Relaxed structures from a DFT study of Ge on Si's site at the 90° Shockley partial in Si (Fd-3m)

They can include metastable forms and reference structures, such as a clean host or a free molecule. Learned potentials proposed many of the starting structures, and made any amorphous part.

The defect in the dipole's cell (GeSi575, charge +2), relaxed in r2SCAN:
576
Lattice="18.8602 -18.9094 0.0129 21.0645 18.9094 -0.0214 0 0 15.3992" pbc="T T T"
Si 19.636 -16.149 0.018
Si 21.829 -15.35 0.02
Si 15.065 -12.993 0.014
Si 21.732 -12.99 0.013
Si 17.288 -12.202 0.016
Si 23.92 -12.164 0.011
Si 10.547 -9.864 0.017
Si 17.257 -9.834 0.012
Si 23.894 -9.82 0.008
Si 19.483 -9.052 0.01
Si 19.516 -6.689 0.011
Si 26.122 -6.702 0
Si 8.261 -5.885 0.01
Si 15.066 -5.897 0.005
Si 21.744 -5.901 0.007
Si 28.334 -5.937 0.021
Si 28.374 -3.594 0.031
Si 15.166 -3.531 0.004
Si 21.853 -3.539 0.009
Si 3.683 -2.759 0.02
Si 17.438 -2.758 0.004
Si 24.087 -2.751 0
Si 17.738 -0.406 0.013
Si 1.082 0.396 0.028
Si 19.975 0.396 -0.006
Si 20.261 2.748 0.006
Si 34.011 2.707 0.015
Si 7.338 2.788 0.002
Si 13.744 2.892 0.016
Si 29.332 3.434 0.045
Si 22.51 3.542 0.005
Si 15.953 3.602 0.006
Si 36.222 3.55 0.004
Si 29.361 5.831 0.021
Si 16.016 5.939 0.009
Si 22.62 5.903 0.004
Si 31.607 6.645 0
Si 18.227 6.708 0.002
Si 24.863 6.677 0.007
Si 24.895 9.046 0.004
Si 11.642 9.062 -0.01
Si 18.249 9.057 0.005
Si 13.849 9.825 0.023
Si 20.458 9.847 -0.001
Si 27.129 9.828 0.015
Si 20.423 12.206 -0.004
Si 27.105 12.204 0.002
Si 16.022 12.942 -0.013
Si 22.634 12.993 -0.005
Si 22.535 15.354 -0.007
Si 18.106 16.135 -0.012
Si 3.346 -0.399 0.08
Si 7.629 0.425 0.073
Si 13.825 12.159 0.056
Si 30.59 -2.887 0.152
Si 13.348 0.61 0.262
Ge 31.123 -0.598 0.657
Si 11.134 0.613 1.254
Si 33.369 -0.606 1.671
Si 11.718 -3.427 1.806
Si 10.577 2.864 1.76
Si 16.318 -16.143 1.942
Si 18.523 -15.345 1.944
Si 18.417 -12.985 1.938
Si 25.021 -12.96 1.922
Si 13.892 -12.253 1.938
Si 20.626 -12.198 1.936
Si 13.889 -9.861 1.93
Si 20.593 -9.839 1.933
Si 27.185 -9.819 1.907
Si 16.128 -9.062 1.938
Si 29.405 -9.095 1.925
Si 9.43 -9.041 1.943
Si 22.802 -9.042 1.933
Si 29.4 -6.775 1.932
Si 16.163 -6.685 1.941
Si 22.832 -6.688 1.932
Si 9.435 -6.638 1.931
Si 18.409 -5.908 1.936
Si 25.048 -5.907 1.925
Si 11.686 -5.825 1.869
Si 25.14 -3.553 1.929
Si 4.834 -3.536 1.949
Si 18.517 -3.542 1.94
Si 33.752 -2.897 1.93
Si 20.767 -2.752 1.929
Si 14.054 -2.703 1.908
Si 21.047 -0.398 1.913
Si 27.605 -0.423 1.888
Si 23.318 0.39 1.862
Si 37.709 0.405 1.914
Si 23.623 2.741 1.919
Si 4.074 2.76 1.934
Si 16.967 2.754 1.936
Si 32.73 3.387 1.933
Si 19.192 3.543 1.932
Si 25.915 3.491 1.915
Si 6.228 3.606 1.905
Si 12.712 3.727 1.92
Si 32.717 5.803 1.921
Si 19.299 5.901 1.929
Si 25.99 5.868 1.922
Si 12.733 6.035 1.931
Si 14.95 6.737 1.933
Si 21.523 6.695 1.928
Si 8.342 6.766 1.862
Si 28.267 9.03 1.938
Si 14.953 9.066 1.945
Si 21.558 9.057 1.927
Si 17.154 9.846 1.929
Si 23.783 9.844 1.926
Si 17.116 12.192 1.927
Si 23.758 12.211 1.924
Si 19.312 12.987 1.922
Si 25.982 13.006 1.927
Si 19.208 15.341 1.914
Si 21.399 16.142 1.916
Si 21.08 18.503 1.924
Si 31.596 -6.012 2.02
Si 27.357 -2.783 1.958
Si 7.059 -2.709 1.956
Si 14.528 -0.375 2.01
Si 4.478 0.411 2
Si 16.745 0.398 1.961
Si 30.378 2.659 2.038
Si 28.25 6.63 1.96
Si 31.575 -3.687 2.089
Si 6.79 -0.343 2.107
Si 29.785 0.366 2.35
Si 11.232 -0.344 3.461
Si 34.259 0.342 3.684
Si 9.469 3.681 3.695
Si 26.088 -9.069 3.838
Si 12.773 -9.031 3.847
Si 26.092 -6.74 3.85
Si 12.79 -6.632 3.825
Si 24.072 -2.758 3.848
Si 10.659 -2.651 3.754
Si 24.29 -0.402 3.826
Si 36.568 -0.413 3.787
Si 1.102 0.404 3.847
Si 26.506 0.372 3.779
Si 33.983 2.707 3.831
Si 13.684 2.78 3.827
Si 22.524 3.539 3.844
Si 36.208 3.535 3.837
Si 22.631 5.905 3.848
Si 9.447 6.006 3.765
Si 24.877 6.683 3.844
Si 24.912 9.06 3.846
Si 20.415 12.195 3.848
Si 27.148 12.251 3.847
Si 22.624 12.983 3.846
Si 22.518 15.343 3.841
Si 18.108 16.147 3.838
Si 19.642 -16.145 3.869
Si 21.833 -15.344 3.87
Si 15.059 -13.007 3.858
Si 21.729 -12.99 3.862
Si 17.283 -12.213 3.861
Si 23.924 -12.195 3.857
Si 10.545 -9.87 3.863
Si 17.257 -9.846 3.858
Si 23.887 -9.849 3.855
Si 19.482 -9.061 3.857
Si 19.517 -6.698 3.856
Si 28.308 -6.037 3.853
Si 15.051 -5.871 3.863
Si 21.741 -5.905 3.854
Si 8.323 -5.805 3.864
Si 28.33 -3.73 3.864
Si 34.815 -3.612 3.882
Si 15.125 -3.494 3.869
Si 21.847 -3.547 3.852
Si 8.311 -3.391 3.854
Si 3.658 -2.768 3.864
Si 17.418 -2.744 3.865
Si 3.334 -0.407 3.87
Si 17.723 -0.394 3.921
Si 13.429 0.423 3.901
Si 19.993 0.395 3.871
Si 20.274 2.748 3.854
Si 26.985 2.7 3.878
Si 7.294 2.891 3.857
Si 15.901 3.551 3.856
Si 29.353 5.828 3.918
Si 15.993 5.904 3.859
Si 31.605 6.636 3.855
Si 18.208 6.685 3.852
Si 11.642 6.771 3.852
Si 18.238 9.039 3.851
Si 11.636 9.091 3.858
Si 13.857 9.814 3.877
Si 20.448 9.836 3.851
Si 27.151 9.859 3.855
Si 13.84 12.137 3.909
Si 16.021 12.954 3.862
Si 30.464 -2.863 4.021
Si 29.319 3.432 3.984
Si 7.701 0.601 4.122
Si 29.904 -0.614 4.539
Si 9.905 0.603 5.123
Si 27.688 -0.614 5.525
Si 10.445 2.848 5.628
Si 11.709 -3.436 5.739
Si 33.413 -0.428 5.713
Si 37.699 0.397 5.706
Si 8.356 6.747 5.714
Si 21.101 18.511 5.743
Si 16.295 -16.152 5.787
Si 18.507 -15.357 5.792
Si 18.406 -12.995 5.789
Si 25.02 -12.945 5.796
Si 13.936 -12.205 5.783
Si 20.618 -12.209 5.788
Si 13.91 -9.829 5.77
Si 20.582 -9.85 5.785
Si 27.192 -9.828 5.76
Si 22.791 -9.06 5.779
Si 29.399 -9.065 5.793
Si 9.428 -9.047 5.79
Si 16.145 -9.048 5.781
Si 16.177 -6.68 5.778
Si 22.814 -6.712 5.781
Si 29.396 -6.742 5.801
Si 9.434 -6.647 5.786
Si 31.602 -5.998 5.84
Si 18.42 -5.906 5.78
Si 25.024 -5.943 5.774
Si 11.68 -5.833 5.763
Si 4.818 -3.552 5.781
Si 25.086 -3.607 5.778
Si 18.53 -3.545 5.779
Si 27.295 -2.896 5.769
Si 20.778 -2.752 5.778
Si 33.703 -2.791 5.784
Si 7.03 -2.71 5.771
Si 14.016 -2.697 5.817
Si 21.061 -0.399 5.791
Si 4.318 0.406 5.822
Si 16.586 0.404 5.844
Si 23.297 0.404 5.772
Si 16.954 2.748 5.783
Si 4.077 2.772 5.783
Si 23.601 2.755 5.78
Si 19.188 3.536 5.775
Si 25.873 3.529 5.781
Si 32.856 3.511 5.787
Si 6.237 3.628 5.8
Si 12.658 3.581 5.753
Si 12.702 5.926 5.763
Si 19.297 5.898 5.777
Si 25.973 5.895 5.78
Si 32.78 5.884 5.776
Si 14.915 6.692 5.784
Si 21.524 6.686 5.773
Si 28.227 6.669 5.812
Si 14.937 9.033 5.799
Si 21.558 9.049 5.774
Si 28.257 9.053 5.788
Si 17.145 9.814 5.776
Si 23.783 9.832 5.772
Si 17.121 12.158 5.773
Si 23.753 12.199 5.768
Si 19.308 12.986 5.771
Si 25.975 12.992 5.77
Si 19.213 15.347 5.765
Si 21.406 16.146 5.767
Si 31.576 -3.674 5.894
Si 6.526 -0.376 5.883
Si 14.264 -0.336 5.946
Si 30.632 2.683 5.89
Si 31.23 0.376 6.178
Si 9.812 -0.376 7.309
Si 26.771 0.334 7.537
Si 10.409 -2.683 7.596
Si 24.45 -0.407 7.639
Si 34.516 0.373 7.602
Si 9.465 3.673 7.587
Si 9.439 5.996 7.641
Si 19.637 -16.148 7.718
Si 21.83 -15.349 7.719
Si 15.065 -12.993 7.714
Si 21.733 -12.989 7.713
Si 17.288 -12.202 7.716
Si 23.921 -12.162 7.711
Si 10.547 -9.864 7.717
Si 17.257 -9.834 7.712
Si 23.896 -9.818 7.707
Si 12.782 -9.052 7.697
Si 19.483 -9.052 7.71
Si 26.105 -9.038 7.684
Si 12.811 -6.667 7.674
Si 19.516 -6.689 7.711
Si 26.126 -6.697 7.699
Si 8.261 -5.885 7.71
Si 15.066 -5.897 7.705
Si 21.743 -5.901 7.706
Si 28.339 -5.93 7.72
Si 28.383 -3.585 7.73
Si 34.805 -3.631 7.684
Si 8.185 -3.512 7.698
Si 15.165 -3.531 7.704
Si 21.851 -3.539 7.708
Si 3.683 -2.759 7.72
Si 17.438 -2.757 7.704
Si 24.085 -2.752 7.699
Si 17.737 -0.406 7.713
Si 36.724 -0.409 7.661
Si 1.084 0.397 7.728
Si 19.974 0.397 7.695
Si 20.261 2.748 7.705
Si 27.024 2.695 7.667
Si 34.011 2.708 7.715
Si 7.338 2.788 7.701
Si 13.744 2.892 7.715
Si 29.331 3.435 7.746
Si 22.509 3.543 7.705
Si 15.953 3.602 7.705
Si 36.223 3.55 7.704
Si 29.36 5.832 7.722
Si 16.016 5.938 7.709
Si 22.619 5.903 7.704
Si 31.606 6.645 7.699
Si 11.645 6.739 7.682
Si 18.227 6.708 7.702
Si 24.863 6.678 7.707
Si 24.895 9.046 7.703
Si 11.642 9.061 7.69
Si 18.249 9.057 7.705
Si 13.849 9.825 7.722
Si 20.458 9.846 7.698
Si 27.129 9.829 7.715
Si 20.424 12.206 7.696
Si 27.104 12.205 7.701
Si 16.022 12.941 7.688
Si 22.635 12.992 7.695
Si 22.536 15.354 7.693
Si 18.105 16.135 7.688
Si 3.347 -0.399 7.78
Si 7.629 0.425 7.772
Si 13.825 12.159 7.754
Si 30.596 -2.851 7.854
Si 13.348 0.61 7.962
Si 31.136 -0.606 8.361
Si 11.134 0.613 8.954
Si 33.34 -0.604 9.363
Si 11.718 -3.427 9.506
Si 10.577 2.864 9.459
Si 16.319 -16.143 9.641
Si 18.524 -15.345 9.643
Si 18.417 -12.985 9.638
Si 25.021 -12.96 9.622
Si 13.892 -12.253 9.637
Si 20.626 -12.198 9.636
Si 13.889 -9.861 9.629
Si 20.593 -9.839 9.632
Si 27.185 -9.819 9.606
Si 16.128 -9.062 9.638
Si 29.405 -9.095 9.624
Si 9.43 -9.041 9.643
Si 22.802 -9.042 9.633
Si 29.399 -6.775 9.631
Si 16.163 -6.685 9.64
Si 22.832 -6.689 9.631
Si 9.435 -6.637 9.63
Si 18.409 -5.908 9.636
Si 25.048 -5.908 9.624
Si 11.686 -5.825 9.569
Si 25.139 -3.555 9.627
Si 4.834 -3.536 9.649
Si 18.516 -3.542 9.64
Si 33.748 -2.894 9.628
Si 20.766 -2.752 9.629
Si 14.054 -2.703 9.608
Si 21.046 -0.398 9.613
Si 27.607 -0.426 9.58
Si 23.316 0.39 9.562
Si 37.711 0.405 9.612
Si 23.622 2.741 9.618
Si 4.074 2.76 9.634
Si 16.967 2.754 9.636
Si 32.729 3.388 9.631
Si 19.192 3.543 9.632
Si 25.914 3.491 9.615
Si 6.228 3.606 9.605
Si 12.712 3.727 9.62
Si 32.717 5.803 9.62
Si 19.299 5.901 9.629
Si 25.989 5.869 9.621
Si 12.733 6.035 9.63
Si 14.95 6.736 9.633
Si 21.522 6.695 9.628
Si 8.342 6.766 9.562
Si 28.267 9.031 9.637
Si 14.953 9.065 9.643
Si 21.558 9.057 9.627
Si 17.154 9.846 9.628
Si 23.783 9.844 9.626
Si 17.117 12.192 9.627
Si 23.758 12.211 9.624
Si 19.312 12.987 9.622
Si 25.982 13.006 9.627
Si 19.208 15.341 9.614
Si 21.399 16.142 9.615
Si 21.081 18.503 9.623
Si 31.594 -6.01 9.717
Si 27.355 -2.784 9.656
Si 7.059 -2.709 9.656
Si 14.527 -0.375 9.71
Si 4.479 0.412 9.699
Si 16.744 0.398 9.661
Si 30.381 2.649 9.73
Si 28.249 6.632 9.659
Si 31.573 -3.685 9.785
Si 6.79 -0.343 9.806
Si 29.802 0.342 10.015
Si 11.232 -0.344 11.161
Si 34.259 0.341 11.374
Si 9.469 3.68 11.395
Si 26.088 -9.07 11.538
Si 12.773 -9.031 11.546
Si 26.091 -6.741 11.549
Si 12.79 -6.632 11.524
Si 24.073 -2.758 11.547
Si 10.658 -2.651 11.454
Si 24.295 -0.402 11.523
Si 36.568 -0.414 11.482
Si 1.103 0.404 11.546
Si 26.513 0.371 11.476
Si 33.983 2.707 11.528
Si 13.684 2.78 11.527
Si 22.524 3.538 11.544
Si 36.208 3.535 11.535
Si 22.631 5.905 11.548
Si 9.447 6.005 11.464
Si 24.877 6.683 11.543
Si 24.912 9.06 11.546
Si 20.415 12.195 11.548
Si 27.148 12.251 11.547
Si 22.624 12.983 11.546
Si 22.518 15.343 11.54
Si 18.107 16.147 11.537
Si 19.643 -16.145 11.568
Si 21.833 -15.344 11.569
Si 15.059 -13.007 11.557
Si 21.729 -12.99 11.562
Si 17.283 -12.213 11.56
Si 23.924 -12.195 11.556
Si 10.545 -9.87 11.563
Si 17.258 -9.846 11.558
Si 23.887 -9.849 11.554
Si 19.483 -9.06 11.556
Si 19.518 -6.698 11.556
Si 28.307 -6.039 11.552
Si 15.051 -5.871 11.563
Si 21.741 -5.905 11.554
Si 8.323 -5.805 11.564
Si 28.329 -3.731 11.562
Si 34.812 -3.608 11.58
Si 15.125 -3.494 11.569
Si 21.847 -3.547 11.551
Si 8.311 -3.391 11.554
Si 3.659 -2.768 11.564
Si 17.418 -2.744 11.566
Si 3.334 -0.407 11.57
Si 17.722 -0.394 11.622
Si 13.428 0.423 11.601
Si 19.993 0.395 11.571
Si 20.274 2.748 11.554
Si 26.985 2.7 11.576
Si 7.294 2.891 11.556
Si 15.9 3.551 11.555
Si 29.354 5.826 11.613
Si 15.993 5.904 11.558
Si 31.606 6.636 11.554
Si 18.208 6.685 11.552
Si 11.642 6.771 11.551
Si 18.238 9.039 11.55
Si 11.636 9.091 11.558
Si 13.857 9.813 11.575
Si 20.448 9.836 11.551
Si 27.151 9.859 11.555
Si 13.84 12.136 11.605
Si 16.02 12.957 11.561
Si 30.465 -2.87 11.719
Si 29.32 3.429 11.675
Si 7.701 0.601 11.822
Si 29.906 -0.618 12.217
Si 9.905 0.603 12.822
Si 27.695 -0.614 13.222
Si 10.445 2.848 13.327
Si 11.709 -3.436 13.438
Si 33.419 -0.425 13.406
Si 37.698 0.397 13.402
Si 8.356 6.747 13.414
Si 21.101 18.511 13.442
Si 16.294 -16.152 13.486
Si 18.506 -15.357 13.491
Si 18.406 -12.995 13.489
Si 25.019 -12.945 13.495
Si 13.937 -12.205 13.483
Si 20.617 -12.209 13.487
Si 13.911 -9.829 13.47
Si 20.582 -9.85 13.485
Si 27.191 -9.829 13.459
Si 22.791 -9.06 13.478
Si 29.399 -9.065 13.492
Si 9.429 -9.048 13.489
Si 16.146 -9.048 13.481
Si 16.177 -6.68 13.478
Si 22.814 -6.711 13.481
Si 29.395 -6.743 13.5
Si 9.434 -6.647 13.485
Si 31.603 -6.005 13.538
Si 18.421 -5.906 13.479
Si 25.025 -5.943 13.474
Si 11.679 -5.833 13.463
Si 4.818 -3.552 13.48
Si 25.087 -3.606 13.477
Si 18.53 -3.545 13.479
Si 27.297 -2.896 13.467
Si 20.779 -2.752 13.478
Si 33.701 -2.789 13.483
Si 7.03 -2.71 13.47
Si 14.015 -2.697 13.517
Si 21.064 -0.4 13.49
Si 4.318 0.406 13.522
Si 16.586 0.404 13.544
Si 23.302 0.403 13.471
Si 16.954 2.748 13.483
Si 4.076 2.772 13.483
Si 23.602 2.754 13.48
Si 19.188 3.536 13.475
Si 25.874 3.528 13.48
Si 32.858 3.512 13.485
Si 6.237 3.628 13.5
Si 12.658 3.581 13.453
Si 12.702 5.927 13.462
Si 19.297 5.898 13.476
Si 25.974 5.895 13.479
Si 32.781 5.884 13.475
Si 14.915 6.693 13.483
Si 21.524 6.686 13.473
Si 28.228 6.666 13.509
Si 14.936 9.034 13.498
Si 21.558 9.049 13.474
Si 28.258 9.05 13.487
Si 17.145 9.815 13.475
Si 23.783 9.832 13.472
Si 17.12 12.159 13.472
Si 23.753 12.199 13.468
Si 19.308 12.986 13.47
Si 25.975 12.991 13.47
Si 19.213 15.347 13.464
Si 21.406 16.146 13.466
Si 31.577 -3.683 13.589
Si 6.526 -0.376 13.583
Si 14.264 -0.336 13.646
Si 30.631 2.69 13.581
Si 31.238 0.389 13.833
Si 9.812 -0.376 15.009
Si 26.777 0.334 15.237
Si 10.409 -2.683 15.296
Si 24.455 -0.408 15.338
Si 34.52 0.374 15.299
Si 9.465 3.673 15.286
Si 9.439 5.996 15.341
Si 12.782 -9.052 15.397
Si 26.103 -9.041 15.384
Si 12.812 -6.667 15.374
Si 34.805 -3.631 15.383
Si 8.185 -3.512 15.398
Si 36.727 -0.409 15.359
Si 27.025 2.695 15.366
Si 11.645 6.739 15.382
